Relaxed structures: P63/mmc TlInS2(10-12) on Pm-3m SrTiO3(100)

1 cell of TlInS2(10-12) on 4 of SrTiO3(100), with [1-210] along [010]; the film is strained by +1.6% and −4.2% in the plane and +1.2% along its normal. The learned potential PET-MAD placed the film on the substrate, for up to three pairs of terminations. DFT then relaxed up to 6 Å on each side of the interface, with the rest of the substrate held and the rest of the film rigid, and the same atoms of each slab alone.

The interface (16 In, 60 O, 32 S, 20 Sr, 20 Ti and 16 Tl atoms), relaxed in r2SCAN+rVV10:
164
Lattice="3.902 0 0 0 15.6079 0 0 0 57.6" pbc="T T F"
O 1.948 1.948 6.765
O 1.948 5.85 6.765
O 1.948 9.752 6.765
O 1.948 13.654 6.765
Sr 0.004 0.002 6.973
Sr 0.004 3.904 6.973
Sr 0.004 7.806 6.973
Sr 0.004 11.708 6.973
O 3.901 1.949 8.711
Ti 1.952 1.952 8.665
O 1.95 3.9 8.71
Ti 1.952 5.854 8.665
O 3.901 5.851 8.711
O 1.95 7.802 8.71
Ti 1.952 9.756 8.665
O 3.901 9.753 8.711
O 1.95 11.704 8.71
Ti 1.952 13.658 8.665
O 3.901 13.655 8.711
O 1.95 15.606 8.71
Sr 0.002 0.001 10.719
O 1.95 1.949 10.676
Sr 0.002 3.903 10.719
O 1.95 5.851 10.676
Sr 0.002 7.805 10.719
O 1.95 9.753 10.676
Sr 0.002 11.707 10.719
O 1.95 13.655 10.676
O 1.951 0 12.611
O 0 1.951 12.611
Ti 1.951 1.951 12.611
O 1.951 3.902 12.611
O 0 5.853 12.611
Ti 1.951 5.853 12.611
O 1.951 7.804 12.611
O 0 9.755 12.611
Ti 1.951 9.755 12.611
O 1.951 11.706 12.611
O 0 13.657 12.611
Ti 1.951 13.657 12.611
Sr 0 0 14.562
O 1.951 1.951 14.562
Sr 0 3.902 14.562
O 1.951 5.853 14.562
Sr 0 7.804 14.562
O 1.951 9.755 14.562
Sr 0 11.706 14.562
O 1.951 13.657 14.562
O 1.951 0 16.513
O 0 1.951 16.513
Ti 1.951 1.951 16.513
O 1.951 3.902 16.513
O 0 5.853 16.513
Ti 1.951 5.853 16.513
O 1.951 7.804 16.513
O 0 9.755 16.513
Ti 1.951 9.755 16.513
O 1.951 11.706 16.513
O 0 13.657 16.513
Ti 1.951 13.657 16.513
Sr 0 0 18.464
O 1.951 1.951 18.464
Sr 0 3.902 18.464
O 1.951 5.853 18.464
Sr 0 7.804 18.464
O 1.951 9.755 18.464
Sr 0 11.706 18.464
O 1.951 13.657 18.464
O 1.965 3.91 20.347
O 1.959 11.685 20.32
O 0.019 1.939 20.378
Ti 1.937 2.018 20.396
O 0.01 5.858 20.433
Ti 1.921 5.879 20.431
O 0.003 9.742 20.436
Ti 1.925 9.783 20.423
O 0.005 13.648 20.401
Ti 1.93 13.66 20.365
O 1.96 7.801 20.467
O 1.959 15.58 20.462
Sr 3.891 0.086 22.287
O 2.008 2.091 22.322
O 1.948 13.383 22.326
O 1.962 5.761 22.404
Sr 3.857 7.851 22.447
O 1.947 9.861 22.407
Sr 3.872 11.67 22.412
Sr 3.881 3.962 22.462
O 1.944 15.543 23.807
Ti 1.93 13.765 24.091
O 0.079 1.911 24.195
Ti 1.901 1.965 24.216
O 1.953 7.798 24.19
O 0.024 5.827 24.333
Ti 1.869 5.969 24.326
O 0.006 9.778 24.324
O 0.007 13.651 24.294
Ti 1.838 9.817 24.358
O 1.996 3.826 24.461
O 1.96 11.709 24.547
S 2.48 0.747 26.448
Tl 3.824 3.792 26.482
Tl 3.825 11.982 26.453
S 1.895 6.165 27
S 1.85 9.574 26.974
In 3.804 7.894 27.339
In 0.645 0.465 27.988
S 0.964 2.5 29.421
S 2.974 14.899 29.507
S 3.476 7.856 29.966
Tl 1.465 5.308 30.154
In 2.983 1.54 30.903
In 1.276 9.39 30.948
S 3.122 11.057 31.258
Tl 1.063 13.493 31.296
S 3.081 3.692 32.338
S 1.131 0.714 32.498
Tl 3.08 6.546 33.454
S 1.13 8.949 33.516
In 1.131 2.855 33.953
In 3.082 10.659 33.953
S 1.133 12.367 34.391
Tl 3.083 14.778 34.457
S 1.13 4.995 35.41
S 3.082 2.016 35.571
Tl 1.129 7.849 36.527
S 3.081 10.252 36.589
In 3.082 4.158 37.025
In 1.131 11.961 37.025
Tl 1.132 0.473 37.53
S 3.084 13.669 37.464
S 3.081 6.297 38.483
S 1.131 3.319 38.643
Tl 3.08 9.151 39.599
S 1.13 11.554 39.661
In 1.131 5.46 40.097
In 3.082 13.264 40.098
S 1.133 14.972 40.536
Tl 3.083 1.776 40.602
S 1.13 7.6 41.555
S 3.082 4.622 41.716
Tl 1.129 10.454 42.672
S 3.081 12.857 42.734
In 3.082 6.763 43.17
In 1.131 14.567 43.17
S 3.084 0.666 43.608
Tl 1.132 3.079 43.675
S 3.081 8.903 44.628
S 1.131 5.924 44.788
Tl 3.084 11.736 45.72
S 1.13 14.146 45.873
In 3.084 0.238 46.241
In 1.134 8.094 46.231
S 1.135 2.008 46.537
Tl 3.087 4.426 46.8
S 1.131 10.317 47.597
S 3.084 7.208 47.884
S 3.082 15.582 48.887
Tl 1.133 13.288 49.022
In 1.138 1.875 49.074
In 3.092 9.36 49.268
S 3.091 3.31 49.813
Tl 1.135 6.118 50.191
S 1.141 9.135 50.841

The strained slab of P63/mmc TlInS2(10-12) alone (16 In, 32 S and 16 Tl atoms), relaxed in r2SCAN+rVV10:
64
Lattice="3.902 0 0 0 15.6079 0 0 0 38.4" pbc="T T F"
S 3.07 0.56 6.924
Tl 3.073 3.525 7.63
S 1.123 6.302 7.951
In 1.12 0.28 8.483
In 3.075 7.752 8.666
Tl 3.081 11.899 8.848
S 1.13 9.657 8.854
S 1.126 2.422 9.888
S 3.08 14.909 10.149
Tl 1.127 5.216 10.966
S 3.079 7.616 11.21
In 3.079 1.528 11.524
In 1.129 9.377 11.508
S 3.08 11.087 11.866
Tl 1.129 13.505 12.031
S 3.079 3.702 12.971
S 1.129 0.723 13.131
Tl 3.078 6.556 14.087
S 1.127 8.959 14.149
In 1.129 2.865 14.585
In 3.08 10.668 14.586
S 1.131 12.376 15.024
Tl 3.081 14.788 15.09
S 1.128 5.004 16.043
S 3.08 2.026 16.204
Tl 1.127 7.859 17.16
S 3.079 10.261 17.222
In 3.08 4.167 17.658
In 1.129 11.971 17.658
S 3.082 13.679 18.097
Tl 1.13 0.483 18.163
S 3.079 6.307 19.116
S 1.129 3.329 19.276
Tl 3.078 9.161 20.232
S 1.127 11.564 20.294
In 1.129 5.47 20.73
In 3.08 13.274 20.731
Tl 3.081 1.786 21.235
S 1.131 14.982 21.169
S 1.128 7.61 22.188
S 3.08 4.631 22.349
Tl 1.127 10.464 23.305
S 3.079 12.867 23.367
In 3.08 6.773 23.803
In 1.129 14.576 23.803
S 3.082 0.676 24.241
Tl 1.13 3.088 24.308
S 3.079 8.912 25.261
S 1.129 5.934 25.421
Tl 3.082 11.746 26.353
S 1.128 14.156 26.506
In 3.082 0.248 26.874
In 1.132 8.104 26.864
S 1.133 2.018 27.17
Tl 3.085 4.436 27.433
S 1.129 10.326 28.23
S 3.082 7.218 28.517
S 3.079 15.592 29.52
In 1.136 1.885 29.707
Tl 1.13 13.298 29.654
In 3.09 9.369 29.901
S 3.089 3.32 30.446
Tl 1.133 6.128 30.824
S 1.139 9.145 31.474

The interface (16 In, 60 O, 32 S, 20 Sr, 20 Ti and 16 Tl atoms), relaxed in r2SCAN+rVV10:
164
Lattice="3.902 0 0 0 15.6079 0 0 0 57.6" pbc="T T F"
O 1.989 0.035 6.738
O 0.046 1.979 6.744
O 1.989 3.937 6.738
O 0.046 5.881 6.744
O 1.989 7.839 6.738
O 0.046 9.783 6.744
O 1.989 11.741 6.738
O 0.046 13.685 6.744
Ti 1.89 1.905 6.831
Ti 1.89 5.806 6.831
Ti 1.89 9.708 6.831
Ti 1.89 13.61 6.831
Sr 3.867 3.886 8.572
Sr 3.867 7.787 8.572
Sr 3.867 11.69 8.572
Sr 3.867 15.591 8.572
O 1.97 1.957 8.672
O 1.97 5.859 8.672
O 1.97 9.761 8.672
O 1.97 13.663 8.672
O 1.979 0.001 10.623
Ti 1.908 1.948 10.64
O 0.022 1.952 10.622
O 1.979 3.902 10.623
Ti 1.908 5.85 10.64
O 0.022 5.854 10.622
O 1.979 7.804 10.623
O 0.022 9.756 10.622
Ti 1.908 9.752 10.64
O 1.979 11.707 10.623
O 0.022 13.658 10.622
Ti 1.908 13.654 10.64
Sr 0 0 12.562
O 1.951 1.951 12.562
Sr 0 3.902 12.562
O 1.951 5.853 12.562
Sr 0 7.804 12.562
O 1.951 9.755 12.562
Sr 0 11.706 12.562
O 1.951 13.657 12.562
O 1.951 0 14.513
O 0 1.951 14.513
Ti 1.951 1.951 14.513
O 1.951 3.902 14.513
O 0 5.853 14.513
Ti 1.951 5.853 14.513
O 1.951 7.804 14.513
O 0 9.755 14.513
Ti 1.951 9.755 14.513
O 1.951 11.706 14.513
O 0 13.657 14.513
Ti 1.951 13.657 14.513
Sr 0 0 16.464
O 1.951 1.951 16.464
Sr 0 3.902 16.464
O 1.951 5.853 16.464
Sr 0 7.804 16.464
O 1.951 9.755 16.464
Sr 0 11.706 16.464
O 1.951 13.657 16.464
O 1.951 0 18.415
O 0 1.951 18.415
Ti 1.951 1.951 18.415
O 1.951 3.902 18.415
O 0 5.853 18.415
Ti 1.951 5.853 18.415
O 1.951 7.804 18.415
O 0 9.755 18.415
Ti 1.951 9.755 18.415
O 1.951 11.706 18.415
O 0 13.657 18.415
Ti 1.951 13.657 18.415
O 1.954 5.791 20.349
Sr 0 7.791 20.319
O 1.913 9.765 20.305
Sr 3.9 11.683 20.314
O 1.976 1.95 20.433
Sr 0.008 3.982 20.356
O 1.953 13.724 20.363
Sr 0.007 15.545 20.352
O 1.946 7.788 22.238
O 3.862 9.751 22.213
O 1.947 11.726 22.243
Ti 1.983 1.959 22.309
O 0.006 5.831 22.317
Ti 1.95 9.724 22.291
O 0.005 13.676 22.323
O 1.973 0.032 22.415
O 0.037 1.959 22.441
O 1.971 3.874 22.417
Ti 1.962 5.873 22.413
Ti 1.962 13.614 22.376
Sr 3.901 7.855 24.138
O 1.818 9.765 24.108
Sr 3.897 11.586 24.078
Sr 0.041 15.595 24.114
Sr 0.033 3.934 24.18
O 1.957 5.945 24.271
O 1.948 13.578 24.297
O 2.057 1.967 24.586
S 3.323 9.746 26.478
In 2.132 1.912 26.718
Tl 2.248 13.431 26.863
S 0.266 0.157 27.1
S 0.137 3.639 27.216
In 1.253 9.774 28.04
Tl 2.18 5.748 28.069
S 0.834 11.92 29.308
S 2.714 8.727 29.723
S 2.482 1.638 30.178
Tl 0.559 14.881 30.194
In 0.582 3.14 30.92
In 2.72 11.082 30.918
S 2.605 4.929 31.114
Tl 0.731 7.346 31.455
S 2.65 13.246 32.338
S 0.7 10.268 32.498
Tl 2.649 0.492 33.454
S 0.698 2.895 33.516
In 2.651 4.605 33.952
In 0.7 12.409 33.952
S 0.702 6.313 34.391
Tl 2.652 8.725 34.457
S 0.699 14.549 35.41
S 2.651 11.57 35.57
Tl 0.698 1.795 36.526
S 2.649 4.198 36.588
In 0.7 5.907 37.025
In 2.651 13.712 37.025
S 2.653 7.615 37.463
Tl 0.701 10.027 37.529
S 2.65 0.244 38.482
S 0.7 12.873 38.643
Tl 2.649 3.098 39.599
S 0.698 5.5 39.661
In 2.651 7.21 40.097
In 0.7 15.014 40.097
S 0.702 8.918 40.536
Tl 2.652 11.33 40.602
S 0.699 1.546 41.555
S 2.651 14.176 41.715
Tl 0.698 4.4 42.671
S 2.649 6.803 42.733
In 2.651 0.709 43.169
In 0.7 8.513 43.17
S 2.653 10.221 43.608
Tl 0.701 12.633 43.674
S 2.65 2.849 44.627
S 0.7 15.478 44.788
Tl 2.652 5.682 45.719
S 0.699 8.092 45.872
In 0.702 2.04 46.231
In 2.653 9.792 46.241
S 0.704 11.562 46.537
Tl 2.656 13.98 46.8
S 0.7 4.263 47.597
S 2.653 1.155 47.884
S 2.65 9.528 48.886
Tl 0.701 7.234 49.021
In 0.707 11.429 49.074
In 2.661 3.306 49.267
S 2.66 12.864 49.813
Tl 0.704 0.064 50.19
S 0.71 3.081 50.84
